Relaxed structures from a DFT study of the hcp Ru(0001) / L12 Al3Li(111) junction

They can include metastable forms and reference structures, such as a clean host or a free molecule. Learned potentials proposed many of the starting structures, and made any amorphous part.

The stack (15 Al, 5 Li and 20 Ru atoms), relaxed in r2SCAN under constraints:
40
Lattice="5.5333 0 0 -2.7667 4.792 0 0 0 33" pbc="T T F"
Ru 0 1.597 6.5
Ru 2.767 1.597 6.5
Ru -1.383 3.993 6.5
Ru 1.383 3.993 6.5
Ru 0 0 8.604
Ru 2.767 0 8.604
Ru -1.383 2.396 8.604
Ru 1.383 2.396 8.604
Ru 0.005 1.598 10.705
Ru 2.766 1.598 10.705
Ru -1.381 3.999 10.704
Ru 1.385 3.995 10.722
Ru 0.008 0.005 12.812
Ru 2.761 0.006 12.811
Ru -1.383 2.398 12.802
Ru 1.385 2.389 12.812
Ru -0.014 1.609 14.876
Ru 2.783 1.61 14.876
Ru -1.382 3.979 14.875
Ru 1.383 3.997 14.928
Al 0.014 0.008 16.901
Al 2.751 0.01 16.901
Al 1.384 2.38 16.9
Li 4.148 2.397 17.04
Al -0.001 1.588 19.268
Al 2.744 1.585 19.266
Al -1.391 4.004 19.267
Li 1.372 3.991 19.258
Li 1.359 0.782 21.577
Al 4.126 0.782 21.596
Al -0.024 3.181 21.598
Al 2.744 3.18 21.597
Al 1.346 2.363 23.921
Li 4.113 2.363 23.921
Al -0.037 4.759 23.921
Al 2.73 4.759 23.921
Al -0.037 1.565 26.261
Al 2.73 1.565 26.261
Al -1.42 3.961 26.261
Li 1.346 3.961 26.261

The stack (15 Al, 5 Li and 20 Ru atoms), relaxed in r2SCAN under constraints:
40
Lattice="5.5333 0 0 -2.7667 4.792 0 0 0 33" pbc="T T F"
Ru 0 1.597 6.5
Ru 2.767 1.597 6.5
Ru -1.383 3.993 6.5
Ru 1.383 3.993 6.5
Ru 0 0 8.604
Ru 2.767 0 8.604
Ru -1.383 2.396 8.604
Ru 1.383 2.396 8.604
Ru 0.001 1.6 10.723
Ru 2.769 1.602 10.708
Ru -1.383 3.995 10.707
Ru 1.387 3.995 10.707
Ru 2.767 0.002 12.804
Ru 1.392 2.402 12.811
Ru 4.144 2.403 12.812
Ru 2.768 4.785 12.811
Ru 0 1.601 14.914
Ru 2.768 1.586 14.876
Ru -1.37 4.004 14.877
Ru 1.372 4.004 14.876
Al 1.39 2.401 16.912
Al 4.142 2.401 16.912
Al 2.765 4.784 16.911
Li -0.001 4.792 17.062
Al 1.367 0.797 19.305
Al 4.162 0.8 19.303
Al -0.006 3.166 19.305
Li 2.765 3.182 19.274
Li 0.004 1.589 21.613
Al 2.77 1.59 21.607
Al -1.382 3.983 21.606
Al 1.387 3.983 21.605
Al -1.374 2.391 23.936
Al 1.393 2.391 23.936
Al -2.757 4.787 23.936
Li 0.01 4.787 23.936
Al 1.393 0.793 26.276
Al 4.159 0.793 26.276
Al 0.009 3.189 26.276
Li 2.776 3.189 26.276

The stack (15 Al, 5 Li and 20 Ru atoms), relaxed in r2SCAN under constraints:
40
Lattice="5.5333 0 0 -2.7667 4.792 0 0 0 33" pbc="T T F"
Ru 0 1.597 6.5
Ru 2.767 1.597 6.5
Ru -1.383 3.993 6.5
Ru 1.383 3.993 6.5
Ru 0 0 8.604
Ru 2.767 0 8.604
Ru -1.383 2.396 8.604
Ru 1.383 2.396 8.604
Ru 0.001 1.599 10.704
Ru 2.771 1.599 10.704
Ru -1.382 3.995 10.722
Ru 1.386 3.997 10.703
Ru 2.776 0.005 12.811
Ru 5.526 0.007 12.81
Ru 1.384 2.397 12.802
Ru 4.153 2.389 12.811
Ru 0.018 1.61 14.876
Ru 2.751 1.61 14.875
Ru -1.383 3.997 14.922
Ru 1.385 3.979 14.875
Al 2.782 0.01 16.898
Al 5.524 0.012 16.9
Al 4.153 2.387 16.896
Li 1.387 2.403 17.047
Al -0.004 1.607 19.262
Al 2.785 1.606 19.266
Li -1.376 4.009 19.253
Al 1.388 4.023 19.265
Al 0.014 0.035 21.591
Al 2.785 0.036 21.596
Al -1.367 2.433 21.592
Li 1.4 2.435 21.614
Al 1.413 0.855 23.939
Li 4.18 0.855 23.939
Al 0.03 3.251 23.939
Al 2.797 3.251 23.939
Al 0.03 1.654 26.279
Al 2.797 1.654 26.279
Li -1.353 4.05 26.279
Al 1.413 4.05 26.279

The stack (15 Al, 5 Li and 20 Ru atoms), relaxed in r2SCAN under constraints:
40
Lattice="5.5333 0 0 -2.7667 4.792 0 0 0 33" pbc="T T F"
Ru 0 1.597 6.5
Ru 2.767 1.597 6.5
Ru -1.383 3.993 6.5
Ru 1.383 3.993 6.5
Ru 0 0 8.604
Ru 2.767 0 8.604
Ru -1.383 2.396 8.604
Ru 1.383 2.396 8.604
Ru 0.001 1.599 10.724
Ru 2.769 1.601 10.706
Ru -1.383 3.994 10.706
Ru 1.387 3.995 10.707
Ru 2.766 0.002 12.801
Ru 1.394 2.402 12.813
Ru 4.142 2.404 12.812
Ru 2.769 4.783 12.812
Ru 0 1.599 14.914
Ru 2.768 1.583 14.876
Ru -1.369 4.005 14.877
Ru 1.37 4.006 14.873
Al 1.389 2.404 16.908
Al 4.143 2.401 16.911
Al 2.766 4.787 16.909
Li 2.766 0.001 17.074
Al 1.366 0.806 19.316
Al 4.16 0.805 19.311
Al 0 3.171 19.313
Li 2.763 3.192 19.283
Al 1.366 2.376 21.623
Al 4.14 2.376 21.617
Li -0.015 4.771 21.649
Al 2.753 4.777 21.621
Li -0.029 1.56 23.968
Al 2.737 1.56 23.968
Al -1.413 3.956 23.968
Al 1.354 3.956 23.968
Al 1.354 0.761 26.309
Al 4.121 0.761 26.309
Al -0.029 3.157 26.309
Li 2.737 3.157 26.309

The stack (15 Al, 5 Li and 20 Ru atoms), relaxed in r2SCAN under constraints:
40
Lattice="5.5333 0 0 -2.7667 4.792 0 0 0 33" pbc="T T F"
Ru 0 1.597 6.5
Ru 2.767 1.597 6.5
Ru -1.383 3.993 6.5
Ru 1.383 3.993 6.5
Ru 0 0 8.604
Ru 2.767 0 8.604
Ru -1.383 2.396 8.604
Ru 1.383 2.396 8.604
Ru 0.002 1.598 10.713
Ru 2.768 1.6 10.713
Ru -1.384 3.997 10.713
Ru 1.387 3.997 10.713
Ru 0.002 0.003 12.82
Ru 2.768 0 12.804
Ru -1.381 2.4 12.804
Ru 1.383 2.4 12.804
Ru 0 1.605 14.882
Ru 2.767 1.6 14.914
Ru -1.38 3.995 14.884
Ru 1.381 3.996 14.883
Al 1.376 0.8 16.934
Al 4.161 0.8 16.933
Al 2.769 3.212 16.933
Li 0.002 3.202 17.08
Li 0.002 0.02 19.293
Al 2.773 0.036 19.331
Al 1.4 2.405 19.329
Al 4.138 2.403 19.329
Al -0.003 1.615 21.63
Li 2.764 1.616 21.635
Al -1.386 4.014 21.627
Al 1.383 4.014 21.629
Al 1.377 0.818 23.961
Al 4.143 0.818 23.961
Li -0.007 3.214 23.961
Al 2.76 3.214 23.961
Li -0.007 0.019 26.301
Al 2.76 0.019 26.301
Al -1.39 2.415 26.301
Al 1.377 2.415 26.301

One of the parted halves (20 Ru atoms), relaxed in r2SCAN with the first 8 atoms held:
20
Lattice="5.5333 0 0 -2.7667 4.792 0 0 0 33" pbc="T T F"
Ru 0 1.597 6.5
Ru 2.767 1.597 6.5
Ru -1.383 3.993 6.5
Ru 1.383 3.993 6.5
Ru 0 0 8.604
Ru 2.767 0 8.604
Ru -1.383 2.396 8.604
Ru 1.383 2.396 8.604
Ru 0.001 1.603 10.71
Ru 2.767 1.603 10.71
Ru -1.383 3.999 10.71
Ru 1.384 3.999 10.71
Ru 0.001 0 12.832
Ru 2.767 0 12.832
Ru -1.383 2.396 12.833
Ru 1.384 2.396 12.833
Ru 0.008 1.593 14.849
Ru 2.758 1.594 14.85
Ru -1.386 4.005 14.849
Ru 1.385 3.997 14.846

One of the parted halves (15 Al and 5 Li atoms), relaxed in r2SCAN with the first 8 atoms held:
20
Lattice="5.5333 0 0 -2.7667 4.792 0 0 0 33" pbc="T T F"
Al 1.346 2.363 23.921
Li 4.113 2.363 23.921
Al -0.037 4.759 23.921
Al 2.73 4.759 23.921
Al -0.037 1.565 26.261
Al 2.73 1.565 26.261
Al -1.42 3.961 26.261
Li 1.346 3.961 26.261
Li 4.127 2.401 16.714
Al 1.362 2.407 16.966
Al -0.017 4.791 16.95
Al 2.736 4.79 16.967
Al 2.745 1.589 19.248
Al -0.023 1.592 19.26
Al -1.401 3.99 19.254
Li 1.358 3.988 19.324
Li 1.354 0.78 21.589
Al 4.119 0.782 21.597
Al -0.032 3.174 21.598
Al 2.739 3.174 21.595
